Crystal record: Ta3Al2S6 (R32)

Ta3Al2S6 was built from Ta3In2Se6 (R32; itself a constructed crystal) by replacing Se by S, then replacing In by Al.

The geometry is from PBEsol (our DFT code, 420 eV cutoff) under symmetry constraints. Values from the machine-learned potential PET-MAD-S 1.6 follow a separate relaxation.

Computing times, on virtual CPUs of a shared Intel Xeon server
Method | k-points | One run
PBEsol (our DFT code) | 6×6×6 | 71 s on 1 CPU
OFR2 (VASP) | 6×6×6 | not given
sX-LDA (VASP) | 6×6×6 | not given
PET-MAD-S 1.6 | n/a | under 1 s on 1 CPU
One run is the wall time to compute the 11-atom cell from scratch, at fixed geometry with those k-points, plus any analysis of its bands, orbitals and charges, which differs between methods. sX-LDA (VASP) takes its exact exchange from every second k-point along each axis.

A machine-learned potential finds that this structure, once disturbed, distorts and gains at least 78 meV per atom. The formation energy's elemental references include the S8 molecule. The density of states is a broadened average over interpolated bands, and can be 20% or more from the value at the Fermi level itself.

The crystal is trigonal (R32). Its primitive cell in extended XYZ format, in Å:
11
Lattice="2.816 4.8775 0 -2.816 4.8775 0 0 -3.2516 6.9777" pbc="T T T"
S -0.928 1.606 5.366
S 1.89 3.271 5.366
S -0.961 4.879 5.366
S -0.961 1.625 1.611
S -0.928 4.898 1.611
S 1.89 3.233 1.611
Al 0 0 3.328
Al 0 6.503 3.649
Ta 0 0 0
Ta 0 3.252 0.028
Ta 0 3.252 6.95

At 0 K, PET-MAD-S 1.6 finds no imaginary vibration in a supercell of 44 atoms.

Property | Method and value
Formation energy (eV/atom) | PBEsol gives −0.944, PET-MAD-S 1.6 gives −0.963
Volume per atom (Å³) | PBEsol gives 17.43, PET-MAD-S 1.6 gives 17.56
Bulk modulus (GPa) | PET-MAD-S 1.6 gives 67
Density of states within 0.4 eV of E_F (states/eV per atom) | PBEsol gives 0.25

It has no band gap in PBEsol, and the states at the Fermi level are mainly Ta d and Al s. It has none in sX-LDA either. r2SCAN in the program VASP has no result, as its relaxation didn't settle in 14 steps. The hybrid HSE06 in our DFT code has no result, as its relaxation didn't settle in 14 steps.